Relaxed structures: amorphous SiO2/HfO2 with an oxide layer of 75% W and 25% La

Each slab has the added oxide between SiO2 below and HfO2 above. Learned potentials melted, quenched and relaxed it. DFT then relaxed only its middle, for up to 12 steps.

A slab (Hf24La2O117Si24W6), relaxed in r2SCAN:
173
Lattice="10.5 0 0 0 10.5 0 0 0 30" pbc="T T F"
O 0.204 5.249 5.063
O 2.096 7.242 5.197
O 9.776 2.42 5.318
O 10 7.893 5.419
O 7.37 8.236 5.402
O 7.091 1.838 5.464
O 4.869 7.239 5.532
O 8.949 10.359 5.527
Si 0.604 6.722 5.684
Si 8.625 1.405 5.95
Si 10.411 3.842 5.9
Si 3.409 7.758 6.041
Si 8.78 8.806 6
O 4.255 3.054 6.068
O 3.461 9.398 6.066
Si 6.324 7.329 6.254
Si 5.748 2.313 6.351
O 7.015 5.874 6.443
O 1.421 3.504 6.483
O 9.135 4.276 6.813
O 5.224 0.851 6.872
Si 2.862 2.906 6.99
Si 3.783 0.12 7.097
O 2.651 1.291 7.059
O 6.499 3.457 7.223
Si 7.624 4.631 7.267
O 0.657 6.54 7.301
O 3.221 7.095 7.519
O 8.755 1.414 7.593
O 8.639 8.682 7.649
O 6.136 8.044 7.718
Si 1.826 6.92 8.343
O 3.176 3.6 8.448
Si 7.291 8.768 8.608
O 3.758 9.966 8.558
O 7.843 4.937 8.831
O 1.524 8.401 8.924
O 7.026 10.352 8.856
Si 8.25 0.94 9.05
O 1.975 5.792 9.453
Si 2.553 9.476 9.578
O 7.701 2.309 9.703
Si 2.773 4.425 9.775
O 9.451 0.285 9.932
Si 8.185 3.833 9.985
O 7.566 8.004 10.005
O 1.6 0.112 10.236
O 9.779 3.908 10.201
O 1.827 3.514 10.67
O 4.04 4.835 10.71
O 3.369 8.675 10.692
Si 0.186 0.401 11.011
Si 0.359 3.438 11.318
O 7.407 4.146 11.352
O 0.179 1.884 11.62
Si 7.186 8.042 11.578
O 5.807 8.876 11.697
Si 4.274 8.478 11.974
O 6.995 6.558 12.17
Si 4.043 5.343 12.259
O 10.462 9.999 12.348
O 4.213 6.931 12.385
O 8.287 8.713 12.515
O 0.175 4.315 12.65
Si 6.903 5.023 12.569
O 0.725 7.11 12.805
O 8.373 1.103 12.899
O 5.358 4.615 12.931
O 2.699 4.97 13.054
O 3.723 9.46 13.131
W 8.944 10.143 13.56
W 1.075 5.729 13.725
O 7.79 4.654 13.883
O 2.623 2.19 14.37
Si 3.395 9.296 14.693
O 7.456 9.883 14.731
La 4.888 2.077 14.758
O 10.401 2.721 14.928
O 10.08 5.298 14.921
O 1.781 9.303 14.926
O 7.696 2.361 15.104
W 8.865 3.726 15.081
O 1.792 6.405 15.218
O 4.184 7.916 15.173
O 9.862 10.441 15.195
Si 1.479 2.455 15.435
O 4.024 0.02 15.515
O 4.479 4.247 15.692
O 6.403 6.282 16.207
O 1.842 3.787 16.309
O 1.304 1.177 16.447
Hf 7.783 0.401 16.458
W 0.974 9.833 16.566
O 5.986 1.067 16.712
W 4.975 7.269 16.724
O 10.37 8.349 16.725
O 8.589 4.32 16.776
La 0.66 5.746 17.208
O 3.767 2.211 17.259
W 3.719 3.991 17.291
O 3.611 6.278 17.265
O 2.507 9.373 17.338
O 8.909 1.731 17.415
O 5.219 8.909 17.371
Hf 4.234 0.178 17.69
Hf 7.234 5.515 17.996
O 7.95 9.694 18.163
O 8.823 6.578 18.312
O 5.186 4.263 18.376
O 0.29 10.193 18.458
O 2.501 4.571 18.597
O 5.928 6.874 18.613
Hf 9.634 8.391 18.691
Hf 9.029 2.853 18.956
O 0.907 7.35 19.011
O 0.195 3.808 19.102
O 5.592 0.367 19.265
O 3.053 0.515 19.327
O 7.434 3.969 19.302
Hf 7.49 10.434 20.043
O 9.006 1.359 20.243
O 3.836 8.46 20.217
Hf 1.844 3.807 20.347
O 9.216 9.307 20.423
Hf 0.334 0.214 20.491
O 3.761 2.857 20.495
Hf 5.517 3.976 20.514
Hf 2.233 7.326 20.503
O 3.956 5.809 20.556
Hf 5.365 7.281 20.558
Hf 4.332 0.915 20.731
O 1.232 1.968 21.028
O 6.218 2.046 21.03
O 1.373 5.553 21.107
O 6.516 5.612 21.094
O 6.531 9.017 21.051
O 1.379 9.118 21.097
O 5.175 0.329 22.706
O 10.427 0.33 22.705
O 5.175 3.829 22.708
O 10.426 3.828 22.703
O 5.176 7.328 22.704
O 10.425 7.334 22.704
O 2.455 0.333 22.9
O 7.705 0.326 22.905
O 2.454 3.832 22.901
O 7.702 3.825 22.901
O 2.454 7.334 22.897
O 7.704 7.33 22.903
Hf 1.34 2.082 23.188
Hf 6.589 2.076 23.191
Hf 1.34 5.583 23.185
Hf 6.59 5.577 23.19
Hf 1.337 9.083 23.186
Hf 6.589 9.078 23.191
Hf 3.923 0.33 24.291
Hf 9.177 0.328 24.293
Hf 3.926 3.831 24.293
Hf 9.177 3.827 24.288
Hf 3.923 7.331 24.288
Hf 9.176 7.33 24.291
O 2.778 2.082 24.717
O 5.22 2.078 24.665
O 8.03 2.079 24.718
O 10.471 2.082 24.661
O 2.78 5.583 24.712
O 5.222 5.582 24.664
O 8.032 5.577 24.713
O 10.472 5.582 24.658
O 2.773 9.082 24.716
O 5.214 9.078 24.659
O 8.025 9.079 24.724
O 10.468 9.083 24.66

A slab (Hf24La2O117Si24W6), relaxed in r2SCAN:
173
Lattice="10.5 0 0 0 10.5 0 0 0 30" pbc="T T F"
O 7.592 0.254 5.066
O 5.003 0.852 5.057
O 8.409 8.034 5.072
O 2.281 0.068 5.343
O 10.147 10.115 5.293
O 7.334 5.437 5.444
O 4.732 4.597 5.506
O 6.743 2.852 5.612
Si 8.635 9.6 5.594
Si 6.46 1.243 5.727
O 3.147 2.494 5.81
O 2.041 4.934 5.78
Si 3.574 0.929 5.855
O 9.927 5.965 5.877
Si 8.407 6.592 5.902
Si 6.264 4.363 6.062
Si 3.355 4.049 6.195
Si 0.918 10.482 6.241
Si 0.693 5.272 6.648
O 0.814 1.424 6.963
O 8.428 9.501 7.203
O 3.861 0.274 7.331
O 6.341 0.931 7.319
O 0.218 3.897 7.313
O 7.872 6.981 7.394
O 0.94 9.397 7.445
O 5.873 8.886 7.51
O 6.105 4.55 7.694
O 3.555 4.084 7.821
O 1.153 6.205 7.876
Si 7.405 8.448 7.899
Si 5.293 10.36 7.972
Si 0.314 2.493 8.054
O 9.287 2.164 8.447
Si 4.897 4.13 8.734
Si 0.491 9.476 9.019
O 1.369 2.539 9.271
Si 0.844 6.577 9.407
O 5.577 2.873 9.53
O 0.121 8.001 9.496
O 7.511 8.45 9.482
O 9.695 10.358 9.459
O 5.304 10.455 9.616
Si 9.129 1.318 9.845
O 1.773 9.986 9.838
O 4.421 5 9.974
O 10.117 5.639 10.001
O 2.358 6.683 10.043
O 7.853 4.178 10.239
O 5.164 7.337 10.184
O 7.631 1.534 10.409
Si 6.829 2.956 10.567
Si 3.88 6.383 10.559
Si 6.673 7.767 10.677
Si 1.145 2.38 10.864
Si 8.752 5.366 10.89
O 10.104 1.893 11.028
O 7.689 6.585 11.191
Si 5.24 10.147 11.242
Si 2.217 10.212 11.381
O 2.202 1.358 11.519
O 3.73 9.664 11.518
O 1.335 3.808 11.587
O 6.334 9.009 11.674
O 6.296 3.206 12.101
O 3.788 6.237 12.153
O 5.475 0.842 12.344
O 9.424 4.79 12.264
O 1.314 9.531 12.5
Si 0.495 4.76 12.616
O 1.2 6.206 12.615
Si 5.481 2.254 13.126
O 3.931 2.746 13.416
W 2.758 6.552 13.725
O 0.935 4.014 14.044
O 3.482 8.122 14.021
O 1.662 1.361 14.371
W 2.392 2.924 14.443
O 6.091 2.356 14.661
O 3.474 5.207 14.676
O 9.394 5.692 14.699
La 1.422 9.416 14.705
O 1.504 6.901 15.076
O 9.63 9.789 15.27
O 3.532 10.272 15.795
O 2.657 3.129 16.137
W 8.986 5.379 16.319
O 7.972 1.426 16.428
O 7.832 3.991 16.355
W 6.352 2.604 16.527
O 7.328 9.323 16.591
W 8.809 10.347 16.719
La 2.447 5.59 16.929
O 8.262 6.91 16.874
O 5.304 3.984 16.956
O 5.383 1.243 17.129
O 0.03 4.921 17.202
O 5.12 8.083 17.205
O 2.328 8.294 17.184
W 3.782 9.275 17.21
O 10.299 0.653 17.487
Hf 6.975 8.027 18.171
O 8.924 9.203 18.555
O 6.734 2.725 18.702
O 3.849 5.807 18.747
O 6.64 6.073 18.808
O 3.735 10.225 18.773
O 1.442 3.001 18.967
O 1.347 6.393 18.965
O 6.491 9.935 19.01
O 9.442 2.931 19.103
O 4.182 2.793 19.165
Hf 5.373 4.508 19.173
Hf 0.312 1.312 19.317
O 9.339 6.331 19.279
O 1.081 9.826 19.276
Hf 5.417 1.116 19.358
Hf 0.145 4.632 19.443
Hf 0.141 8.04 19.502
O 7.062 7.986 20.335
Hf 8.034 2.794 20.512
Hf 2.886 6.388 20.52
Hf 7.935 9.827 20.547
Hf 2.775 2.934 20.572
Hf 7.858 6.15 20.592
Hf 2.69 9.777 20.633
O 6.795 4.405 20.713
O 9.405 0.953 20.815
O 6.873 1.14 20.813
O 1.713 1.189 20.805
O 1.62 4.669 20.844
O 1.577 8.001 20.902
O 4.045 8.109 20.94
O 4.202 0.934 21.009
O 4.195 4.655 20.993
O 9.346 4.535 21.061
O 9.44 8.31 21.06
O 2.997 2.83 22.663
O 8.246 2.834 22.674
O 2.995 6.334 22.667
O 8.242 6.336 22.68
O 2.993 9.825 22.663
O 8.24 9.829 22.676
O 0.273 2.832 22.868
O 5.526 2.829 22.864
O 0.271 6.331 22.868
O 5.525 6.33 22.861
O 0.269 9.827 22.872
O 5.522 9.827 22.869
Hf 4.413 1.078 23.146
Hf 4.411 4.579 23.146
Hf 4.408 8.078 23.149
Hf 9.661 1.079 23.158
Hf 9.659 4.58 23.16
Hf 9.655 8.079 23.162
Hf 1.751 2.828 24.251
Hf 6.996 2.828 24.258
Hf 1.746 6.328 24.254
Hf 6.99 6.329 24.261
Hf 1.749 9.825 24.253
Hf 6.994 9.827 24.261
O 3.044 1.076 24.617
O 8.291 1.081 24.629
O 3.044 4.575 24.62
O 8.29 4.576 24.635
O 3.044 8.081 24.627
O 8.29 8.083 24.64
O 0.604 1.079 24.68
O 5.849 1.08 24.68
O 0.603 4.581 24.682
O 5.847 4.581 24.677
O 0.602 8.076 24.684
O 5.847 8.075 24.68

A slab (Hf24La2O117Si24W6), relaxed in r2SCAN:
173
Lattice="10.5 0 0 0 10.5 0 0 0 31" pbc="T T F"
O 1.678 7.81 5.44
O 2.26 10.498 5.673
O 1.025 2.388 5.883
O 1.518 5.007 5.938
O 9.948 6.637 5.905
O 4.038 8.484 6.092
O 7.526 5.428 6.211
Si 1.042 6.544 6.222
Si 2.509 8.99 6.198
Si 2.102 1.363 6.548
O 3.497 2.172 6.538
O 5.747 3.474 6.613
O 9.637 4.157 6.631
O 5.216 6.1 6.573
O 5.687 0.768 6.698
Si 0.705 3.779 6.658
Si 9.001 5.64 6.76
Si 6.244 4.941 7.059
Si 4.938 7.596 7.101
Si 4.978 2.168 7.153
O 6.199 8.6 7.373
O 1.365 6.654 7.821
O 2.074 9.091 7.751
Si 6.011 10.142 7.839
O 1.629 1.094 8.097
O 0.963 3.523 8.26
O 8.922 6.267 8.252
O 7.383 0.137 8.507
O 4.189 7.248 8.469
O 9.574 1.588 8.556
O 6.573 4.87 8.666
Si 1.471 7.997 8.746
O 4.911 2.234 8.796
Si 0.591 2.062 8.9
O 4.709 10.22 8.865
O 10.448 8.305 9.173
Si 8.236 1.189 9.375
Si 9.622 6.997 9.45
O 7.46 2.574 9.662
Si 4.777 0.995 9.973
Si 6.839 4.006 10.043
Si 3.806 7.22 10.022
O 2.249 7.75 10.106
O 0.811 1.989 10.441
O 8.803 0.39 10.638
O 3.829 5.724 10.575
O 4.734 8.233 10.806
O 7.952 4.804 10.904
O 9.758 6.508 10.906
O 3.571 1.389 10.966
O 5.581 3.916 11.037
O 5.971 0.603 11.052
O 10.326 4.104 11.724
Si 4.776 5.137 11.793
Si 9.185 5.222 11.82
Si 0.456 2.631 11.864
Si 9.302 0.231 12.2
O 5.812 6.336 12.188
Si 5.179 7.842 12.358
O 10.225 9.471 12.387
Si 3.038 1.573 12.526
O 1.927 2.823 12.469
O 6.446 8.833 12.523
Si 6.418 10.449 12.533
O 9.998 1.652 12.65
O 2.342 0.259 13.041
O 7.891 0.383 12.991
O 3.924 4.767 13.043
O 8.971 5.752 13.307
O 3.886 7.96 13.256
La 1.662 8.638 13.482
O 5.415 0.347 13.731
O 3.968 2.271 13.666
O 1.081 6.156 13.689
Si 10.132 6.223 14.404
La 2.371 4.253 14.468
O 9.923 7.741 14.906
O 1.049 2.285 15.096
W 4.867 1.416 15.226
O 10.2 5.146 15.621
O 10.091 10.469 15.646
O 5.646 2.939 15.764
O 2.121 9.637 15.801
W 1.148 0.753 15.97
O 3.285 1.362 16.004
O 5.733 0.266 16.321
O 5.796 7.989 16.415
O 3.244 4.682 16.691
Hf 9.359 8.55 16.686
O 7.837 4.267 16.863
O 3.262 7.367 17.091
O 8.75 6.793 17.297
W 9.433 4.842 17.385
O 7.792 9.622 17.375
W 6.02 9.191 17.584
O 10.29 3.366 17.679
O 1.166 0.878 17.764
Hf 6.195 3.381 17.772
O 0.442 8.658 17.764
W 2.739 5.837 17.917
Hf 2.379 9.052 17.874
O 0.941 5.78 17.955
O 4.314 9.812 18.179
O 4.657 2.381 18.378
O 7.481 2.055 18.488
O 6.289 8.094 19.129
O 6.286 4.846 19.216
O 9.259 5.268 19.255
O 3.242 4.996 19.409
O 2.245 7.533 19.406
O 9.284 10.454 19.625
O 2.345 10.218 19.657
O 6.089 0.317 19.837
Hf 0.617 1.113 19.835
Hf 4.077 1.187 19.829
Hf 7.647 6.582 19.831
O 9.352 7.684 19.802
Hf 0.489 6.564 19.985
W 7.975 1.417 20.136
O 2.12 2.353 20.203
O 9.556 2.324 20.295
O 4.438 2.781 21.055
O 7.147 2.591 21.182
Hf 2.715 4.042 21.21
Hf 5.913 4.227 21.21
O 4.317 8.045 21.191
Hf 9.404 9.142 21.232
Hf 5.901 9.215 21.162
Hf 2.582 8.922 21.258
O 1.055 5.249 21.357
O 0.708 8.018 21.431
O 7.571 8.103 21.356
O 7.452 5.527 21.525
O 4.119 0.043 21.612
O 0.613 0.123 21.585
O 7.838 0.14 21.652
O 4.254 5.273 21.729
O 2.467 4.17 23.307
O 5.97 4.17 23.308
O 9.47 4.171 23.31
O 2.469 9.42 23.296
O 5.966 9.422 23.297
O 9.47 9.425 23.295
O 2.468 1.446 23.491
O 5.968 1.446 23.494
O 9.469 1.451 23.492
O 2.469 6.693 23.502
O 5.97 6.694 23.5
O 9.469 6.697 23.49
Hf 0.718 0.331 23.778
Hf 4.217 0.33 23.776
Hf 7.719 0.333 23.777
Hf 0.718 5.579 23.791
Hf 4.219 5.58 23.792
Hf 7.72 5.579 23.792
Hf 2.469 2.912 24.887
Hf 5.969 2.912 24.889
Hf 9.469 2.913 24.89
Hf 2.469 8.168 24.883
Hf 5.97 8.169 24.883
Hf 9.47 8.167 24.877
O 0.717 9.458 25.249
O 4.217 9.459 25.25
O 7.715 9.458 25.246
O 0.718 1.763 25.309
O 4.217 1.763 25.307
O 7.718 1.763 25.311
O 0.72 4.205 25.263
O 4.217 4.205 25.261
O 7.718 4.205 25.265
O 0.714 7.018 25.312
O 4.219 7.018 25.315
O 7.722 7.019 25.312

A slab (Hf24La2O117Si24W6), relaxed in r2SCAN:
173
Lattice="10.5 0 0 0 10.5 0 0 0 31" pbc="T T F"
O 5.72 2.302 5.518
O 0.426 2.668 5.453
O 3.056 2.138 5.575
O 8.345 2.953 5.605
O 6.562 4.777 6.083
Si 6.883 3.196 6.213
Si 9.728 3.36 6.313
Si 4.426 1.811 6.366
Si 1.737 2.535 6.408
O 10.031 4.957 6.438
O 4.343 6.039 6.408
O 3.531 8.483 6.486
O 1.696 6.511 6.587
O 4.562 0.267 6.742
Si 3.181 6.99 6.988
Si 5.746 5.693 7.132
O 1.871 3.975 7.177
Si 0.891 5.282 7.278
O 1.403 1.349 7.485
O 6.633 6.939 7.62
Si 4.098 9.515 7.609
O 4.299 2.592 7.789
O 6.863 2.815 7.808
O 9.836 2.84 7.868
O 9.449 0.381 8.342
Si 0.095 1.511 8.44
O 5.412 4.876 8.493
O 5.341 8.984 8.498
Si 5.512 3.273 8.608
O 3.284 7.019 8.622
O 7.892 8.933 8.67
O 0.522 5.616 8.817
Si 6.588 8.017 8.824
O 2.936 9.624 8.76
Si 8.47 10.221 9.461
Si 2.786 8.244 9.585
O 1.231 7.958 9.88
O 7.385 0.788 10.041
O 0.576 1.668 9.988
O 5.457 2.655 10.053
Si 0.458 6.542 10.106
O 6.479 7.325 10.283
O 9.427 6.994 10.396
O 9.188 9.625 10.804
Si 6.302 1.6 10.937
O 3.7 8.252 10.889
O 2.543 0.459 11.388
Si 1.395 1.632 11.395
O 1.048 5.906 11.491
Si 9.276 8.181 11.498
O 5.247 0.554 11.562
O 2.226 3.01 11.652
Si 6.625 6.896 11.839
O 6.911 2.614 12.036
O 6.809 5.308 12.06
Si 3.841 0.478 12.384
O 7.961 7.732 12.396
O 0.065 8.099 12.505
Si 3.918 8.112 12.475
O 0.396 1.334 12.634
O 4.591 3.995 12.553
Si 6.202 3.926 12.717
O 5.347 7.39 12.7
Si 1.144 6.839 12.834
Si 3.187 3.252 12.975
O 2.681 7.275 13.071
O 3.909 9.565 13.177
O 3.669 1.723 13.399
Si 9.989 1.113 13.966
O 9.316 10.178 14.037
O 9.029 2.443 14.05
O 2.365 4.03 14.084
O 0.587 6.394 14.249
O 6.635 3.777 14.265
O 8.767 5.271 14.881
La 9.295 8.016 14.858
O 0.486 1.273 15.349
W 8.242 3.666 15.29
La 1.317 4.812 15.895
O 7.585 1.637 16.186
O 7.342 7.565 16.185
O 9.812 3.33 16.344
O 3.779 3.912 16.512
O 10.289 9.428 16.655
O 7.277 3.894 16.892
O 0.076 6.865 16.877
W 0.336 1.698 17.14
O 1.402 3.023 17.562
O 5.293 6.038 17.736
O 2.169 8.387 17.732
W 7.186 2.189 17.818
O 5.886 0.896 17.908
W 0.363 8.301 17.887
O 1.427 0.525 17.958
W 4.327 4.491 18.034
W 7.352 7.379 17.951
O 9.162 1.445 18.107
O 2.727 5.805 18.093
O 8.358 5.878 18.068
O 5.771 8.477 18.268
Hf 3.97 7.619 18.383
O 8.746 8.425 18.356
O 5.585 3.296 18.516
O 0.341 6.913 19.528
O 7.868 3.825 19.626
O 7.306 1.509 19.726
O 3.421 4.05 19.695
O 3.686 9.337 19.702
O 0.264 9.435 19.664
Hf 5.531 0.223 19.848
O 3.766 1.378 19.761
O 0.31 1.505 20.009
O 0.261 4.391 19.956
Hf 8.933 5.461 20.014
O 7.091 6.812 20.003
Hf 2.042 0.417 20.059
Hf 1.964 5.525 20.147
O 7.336 9.675 20.087
Hf 9.042 0.422 20.164
O 3.925 6.757 20.156
Hf 3.885 2.815 21.34
Hf 7.232 2.951 21.341
Hf 0.232 8.119 21.323
Hf 0.28 2.94 21.416
Hf 3.589 8.238 21.447
Hf 7.411 8.204 21.375
O 5.569 1.532 21.451
O 9.111 6.96 21.508
O 8.966 1.734 21.645
O 2.099 1.772 21.616
O 1.9 6.978 21.604
O 5.466 9.097 21.745
O 1.994 9.552 21.742
O 5.532 4.093 21.835
O 2.049 4.283 21.83
O 9.146 9.508 21.8
O 8.962 4.279 21.863
O 0.272 3.063 23.503
O 3.774 3.063 23.5
O 7.282 3.061 23.503
O 0.271 8.314 23.492
O 3.773 8.315 23.493
O 7.277 8.31 23.495
O 0.271 0.341 23.687
O 3.776 0.341 23.689
O 7.275 0.338 23.684
O 0.27 5.588 23.695
O 3.771 5.588 23.696
O 7.274 5.587 23.695
Hf 2.019 4.474 23.986
Hf 5.522 4.476 23.987
Hf 9.022 4.47 23.99
Hf 2.022 9.727 23.973
Hf 5.524 9.724 23.977
Hf 9.023 9.721 23.973
Hf 0.272 1.806 25.082
Hf 3.775 1.81 25.082
Hf 7.275 1.803 25.082
Hf 0.271 7.062 25.079
Hf 3.77 7.063 25.079
Hf 7.273 7.06 25.082
O 2.019 8.354 25.445
O 2.022 0.66 25.502
O 5.527 0.659 25.505
O 9.021 0.654 25.503
O 2.024 3.101 25.457
O 5.522 3.101 25.457
O 9.023 3.098 25.465
O 2.019 5.913 25.51
O 5.522 5.915 25.509
O 9.02 5.911 25.512
O 5.519 8.356 25.451
O 9.023 8.353 25.451

A slab (Hf24La2O117Si24W6), relaxed in r2SCAN:
173
Lattice="10.5 0 0 0 10.5 0 0 0 31" pbc="T T F"
O 8.34 2.939 5.454
O 9.342 5.638 5.694
O 2.795 9.296 5.885
O 4.373 0.968 6.042
O 0.24 7.899 6.018
O 0.444 3.66 6.053
Si 9.357 4.074 6.14
O 2.63 5.498 6.159
O 7.881 7.636 6.415
O 5.598 9.187 6.465
O 5.832 3.13 6.583
Si 9.432 7.019 6.561
Si 4.148 9.952 6.59
O 2.979 3.093 6.659
Si 1.805 4.212 6.784
O 5.072 6.774 6.752
Si 1.552 8.604 6.757
Si 4.413 2.364 6.891
Si 7.42 2.819 6.863
Si 6.339 7.835 7.029
Si 3.541 6.37 7.207
O 8.438 3.956 7.538
O 2.469 7.542 7.622
O 0.802 9.751 7.621
O 7.462 1.465 7.796
O 9.897 6.681 8.102
O 1.189 4.68 8.241
O 3.784 10.035 8.182
O 4.423 2.023 8.479
O 3.766 5.393 8.482
O 6.7 7.83 8.606
O 9.77 1.144 8.847
Si 0.62 0.262 8.86
O 1.883 1.278 8.861
Si 3.447 0.871 9.044
Si 0.252 5.694 9.102
Si 8.202 1.289 9.25
O 7.518 5.472 9.711
O 7.96 2.751 9.932
Si 6.661 6.82 9.916
O 9.907 4.603 9.954
Si 3.921 5.364 10.13
O 0.813 6.754 10.115
O 0.734 9.797 10.142
O 7.995 0.196 10.434
Si 8.394 4.264 10.352
O 5.217 6.292 10.356
O 4.044 3.794 10.549
O 3.453 8.663 10.506
O 3.803 1.052 10.668
O 2.879 6.016 11.175
O 7.187 7.694 11.172
Si 3.722 2.537 11.533
Si 1.411 6.579 11.608
Si 0.845 9.626 11.719
Si 8.544 0.303 11.985
O 8.248 4.274 11.967
O 0.99 8.101 12.148
W 3.753 9.313 12.052
O 5.59 9.617 12.163
O 10.171 0.144 12.262
O 2.346 2.605 12.32
Si 6.802 8.554 12.47
O 2.146 10.322 12.455
O 8.143 1.695 12.625
O 4.956 2.469 12.61
O 0.796 5.608 12.687
O 8.042 9.523 12.785
O 3.621 7.986 13.102
Si 8.305 3.224 13.194
O 6.534 7.693 13.797
La 1.097 1.688 13.965
O 9.686 3.284 14.011
Si 5.514 2.773 14.086
O 6.953 3.473 14.07
O 8.586 6.247 14.727
O 5.658 1.32 14.834
La 0.174 5.415 14.783
O 4.473 3.671 14.994
Si 7.51 7.365 15.052
O 0.586 7.917 15.089
O 2.963 0.604 15.279
O 8.362 8.784 15.414
O 1.796 3.361 15.473
O 0.077 0.148 15.704
O 2.779 5.899 15.666
W 4.553 0.386 16.006
W 10.075 8.989 16.005
O 4.925 9.221 15.992
W 3.171 4.314 16.183
O 6.772 7.065 16.448
O 7.383 1.331 17.027
O 7.141 4.166 16.963
O 9.742 5.664 17.378
O 9.644 2.972 17.584
O 4.535 0.991 17.705
O 1.544 4.404 17.704
O 4.205 4.367 17.677
O 10.194 8.442 17.71
Hf 7.625 5.959 17.826
W 7.766 2.744 17.915
W 10.482 4.46 18.565
O 6.191 2.861 19.188
O 8.466 4.507 19.239
O 6.063 6.147 19.232
O 8.425 7.046 19.359
O 8.432 2 19.572
O 6.034 9.602 19.572
O 0.8 9.963 19.606
O 3.643 2.632 19.746
Hf 4.664 4.45 19.691
O 3.541 6.27 19.677
O 3.575 9.614 19.678
Hf 4.807 0.834 19.765
Hf 9.971 8.252 19.798
O 8.8 9.856 19.766
O 0.602 2.887 19.894
O 0.572 5.625 19.951
Hf 4.864 7.933 19.974
Hf 10.098 1.003 20.176
Hf 7.555 6.113 21.037
Hf 7.393 2.851 21.12
Hf 2.169 6.301 21.139
O 1.016 7.965 21.127
Hf 2.158 9.719 21.124
Hf 7.358 9.717 21.146
O 6.252 1.055 21.198
Hf 2.232 2.571 21.166
O 6.088 4.49 21.195
O 6.258 7.808 21.353
O 3.525 0.902 21.549
O 3.145 4.45 21.501
O 1.03 0.956 21.594
O 3.512 7.936 21.612
O 8.804 7.963 21.612
O 8.776 0.965 21.715
O 8.651 4.453 21.712
O 2.307 2.702 23.278
O 7.559 2.701 23.269
O 2.309 6.201 23.28
O 7.56 6.201 23.269
O 2.307 9.703 23.279
O 7.558 9.703 23.269
O 4.833 2.697 23.474
O 10.086 2.699 23.469
O 4.834 6.196 23.472
O 10.087 6.199 23.467
O 4.833 9.697 23.474
O 10.085 9.697 23.47
Hf 3.72 0.948 23.766
Hf 8.972 0.948 23.754
Hf 3.72 4.447 23.765
Hf 8.972 4.448 23.753
Hf 3.721 7.947 23.764
Hf 8.973 7.947 23.753
Hf 1.055 2.697 24.862
Hf 6.309 2.696 24.856
Hf 1.055 6.197 24.861
Hf 6.309 6.196 24.855
Hf 1.055 9.696 24.862
Hf 6.309 9.696 24.856
O 7.602 0.95 25.226
O 2.35 0.951 25.238
O 2.349 4.447 25.237
O 7.602 4.449 25.224
O 2.35 7.95 25.235
O 7.601 7.949 25.223
O 5.163 0.946 25.287
O 10.409 0.947 25.282
O 5.162 4.447 25.287
O 10.408 4.448 25.283
O 5.162 7.946 25.287
O 10.408 7.946 25.284
